Relaxed surfaces of La2SeS2 (Pnma)

Miller indices refer to the conventional cell with roughly a = 7.7 Å, b = 4.2 Å, c = 16.1 Å. A slab's termination, or an adsorbate's site, needn't be the most stable one. Unless it was free, the lattice is the bulk crystal's, which may come from another functional.

A (100) slab (8 La, 8 S and 4 Se atoms), relaxed in RPBE with the first 8 atoms held:
20
Lattice="4.2043 0 0 0 16.2948 0 0 0 23.3514" pbc="T T F"
La 3.153 3.378 10.547
S 3.153 12.738 10.501
S 1.051 1.123 10.686
Se 3.153 6.367 11.593
Se 1.051 9.928 11.758
S 3.153 15.172 12.665
La 1.051 12.917 12.804
S 1.051 3.557 12.851
Se 1.051 14.241 7.95
S 3.153 9.281 8.561
S 1.051 4.614 9.048
La 1.051 11.402 9.018
La 1.051 7.369 9.716
La 3.153 15.397 9.681
La 3.153 8.926 13.636
La 1.051 0.898 13.671
La 3.153 4.893 14.333
S 3.153 11.681 14.304
S 1.051 7.014 14.791
Se 3.153 2.053 15.402

A (100) slab (8 La, 8 S and 4 Se atoms), relaxed in RPBE with the first 11 atoms held:
20
Lattice="4.2043 0 0 0 16.2948 0 0 0 23.3514" pbc="T T F"
Se 1.051 14.241 6.7
S 3.153 9.281 7.311
S 1.051 4.614 7.798
La 1.051 11.402 7.768
La 3.153 15.397 8.431
La 1.051 7.369 8.466
La 3.153 3.378 9.297
S 3.153 12.738 9.251
S 1.051 1.123 9.436
Se 3.153 6.367 10.343
Se 1.051 9.928 10.508
S 1.051 3.673 11.53
La 1.051 12.761 11.714
S 3.153 15.133 11.74
La 1.051 0.925 12.439
La 3.153 8.845 12.383
La 3.153 4.899 13.085
S 3.153 11.548 13.177
S 1.051 7.015 13.561
Se 3.153 2.123 14.158

A (100) slab with N added as an adsorbate (16 La, 1 N, 16 S and 8 Se atoms, net moment 1 μB), relaxed in RPBE with the first 22 atoms held:
41
Lattice="8.4086 0 0 0 16.2948 0 0 0 23.3514" pbc="T T F"
Se 1.051 14.241 6.7
Se 5.255 14.241 6.7
S 3.153 9.281 7.311
S 7.358 9.281 7.311
S 1.051 4.614 7.798
S 5.255 4.614 7.798
La 1.051 11.402 7.768
La 5.255 11.402 7.768
La 3.153 15.397 8.431
La 7.358 15.397 8.431
La 1.051 7.369 8.466
La 5.255 7.369 8.466
La 3.153 3.378 9.297
La 7.358 3.378 9.297
S 3.153 12.738 9.251
S 7.358 12.738 9.251
S 1.051 1.123 9.436
S 5.255 1.123 9.436
Se 3.153 6.367 10.343
Se 7.358 6.367 10.343
Se 1.051 9.928 10.508
Se 5.255 9.928 10.508
S 1.016 3.676 11.511
S 5.324 3.7 11.489
La 1.048 12.746 11.724
La 5.254 12.748 11.725
S 7.346 15.169 11.734
S 3.137 15.135 11.802
La 1.082 0.933 12.44
La 5.161 0.982 12.408
La 3.153 8.788 12.387
La 7.359 8.839 12.38
La 3.18 4.708 13.107
La 7.391 4.949 13.098
S 3.152 11.527 13.172
S 7.356 11.55 13.188
N 3.203 2.167 13.326
S 1.051 7.016 13.548
S 5.263 6.979 13.562
Se 7.295 2.144 14.205
Se 2.366 2.414 14.955

A (100) slab with N added as an adsorbate (16 La, 1 N, 16 S and 8 Se atoms, net moment 1 μB), relaxed in RPBE with the first 22 atoms held:
41
Lattice="8.4086 0 0 0 16.2948 0 0 0 23.3514" pbc="T T F"
Se 1.051 14.241 6.7
Se 5.255 14.241 6.7
S 3.153 9.281 7.311
S 7.358 9.281 7.311
S 1.051 4.614 7.798
S 5.255 4.614 7.798
La 1.051 11.402 7.768
La 5.255 11.402 7.768
La 3.153 15.397 8.431
La 7.358 15.397 8.431
La 1.051 7.369 8.466
La 5.255 7.369 8.466
La 3.153 3.378 9.297
La 7.358 3.378 9.297
S 3.153 12.738 9.251
S 7.358 12.738 9.251
S 1.051 1.123 9.436
S 5.255 1.123 9.436
Se 3.153 6.367 10.343
Se 7.358 6.367 10.343
Se 1.051 9.928 10.508
Se 5.255 9.928 10.508
S 1.037 3.671 11.529
S 5.259 3.672 11.531
La 5.122 12.712 11.683
S 7.357 15.133 11.734
La 1.017 12.75 11.77
S 3.128 15.09 11.831
La 1.04 0.926 12.446
La 5.255 0.924 12.448
La 7.369 8.831 12.395
La 3.167 8.957 12.441
N 3.195 11.513 12.66
La 3.142 4.934 13.068
La 7.355 4.902 13.088
S 7.207 11.537 13.191
S 1.036 6.999 13.563
S 5.253 7.051 13.563
S 2.226 11.263 13.99
Se 3.15 2.141 14.147
Se 7.35 2.119 14.17

A (100) slab with N added as an adsorbate (16 La, 1 N, 16 S and 8 Se atoms, net moment 1 μB), relaxed in RPBE with the first 22 atoms held:
41
Lattice="8.4086 0 0 0 16.2948 0 0 0 23.3514" pbc="T T F"
Se 1.051 14.241 6.7
Se 5.255 14.241 6.7
S 3.153 9.281 7.311
S 7.358 9.281 7.311
S 1.051 4.614 7.798
S 5.255 4.614 7.798
La 1.051 11.402 7.768
La 5.255 11.402 7.768
La 3.153 15.397 8.431
La 7.358 15.397 8.431
La 1.051 7.369 8.466
La 5.255 7.369 8.466
La 3.153 3.378 9.297
La 7.358 3.378 9.297
S 3.153 12.738 9.251
S 7.358 12.738 9.251
S 1.051 1.123 9.436
S 5.255 1.123 9.436
Se 3.153 6.367 10.343
Se 7.358 6.367 10.343
Se 1.051 9.928 10.508
Se 5.255 9.928 10.508
S 5.098 3.639 11.522
S 0.885 3.699 11.569
La 1.048 12.747 11.722
La 5.282 12.733 11.725
S 3.087 15.14 11.736
S 7.307 15.109 11.746
La 0.978 0.927 12.446
La 5.141 0.874 12.428
La 7.487 8.742 12.442
La 3.205 8.905 12.356
La 7.068 4.701 13.132
La 2.945 5.058 13.091
N 1.443 7.458 13.165
S 7.376 11.466 13.184
S 3.163 11.611 13.205
S 5.175 6.957 13.574
Se 3.055 2.185 14.122
Se 7.224 1.989 14.203
S 0.62 6.656 14.359

A (100) slab (16 La, 16 S and 8 Se atoms), relaxed in RPBE with the first 22 atoms held:
40
Lattice="8.4086 0 0 0 16.2948 0 0 0 23.3514" pbc="T T F"
Se 1.051 14.241 6.7
Se 5.255 14.241 6.7
S 3.153 9.281 7.311
S 7.358 9.281 7.311
S 1.051 4.614 7.798
S 5.255 4.614 7.798
La 1.051 11.402 7.768
La 5.255 11.402 7.768
La 3.153 15.397 8.431
La 7.358 15.397 8.431
La 1.051 7.369 8.466
La 5.255 7.369 8.466
La 3.153 3.378 9.297
La 7.358 3.378 9.297
S 3.153 12.738 9.251
S 7.358 12.738 9.251
S 1.051 1.123 9.436
S 5.255 1.123 9.436
Se 3.153 6.367 10.343
Se 7.358 6.367 10.343
Se 1.051 9.928 10.508
Se 5.255 9.928 10.508
S 1.05 3.673 11.531
S 5.255 3.676 11.529
La 1.051 12.762 11.714
La 5.255 12.762 11.714
S 3.152 15.134 11.741
S 7.355 15.135 11.741
La 1.05 0.924 12.439
La 5.255 0.927 12.439
La 3.153 8.847 12.383
La 7.358 8.846 12.384
La 3.153 4.901 13.085
La 7.357 4.9 13.085
S 3.153 11.548 13.178
S 7.358 11.549 13.177
S 1.052 7.016 13.561
S 5.256 7.017 13.562
Se 3.151 2.127 14.159
Se 7.357 2.126 14.159
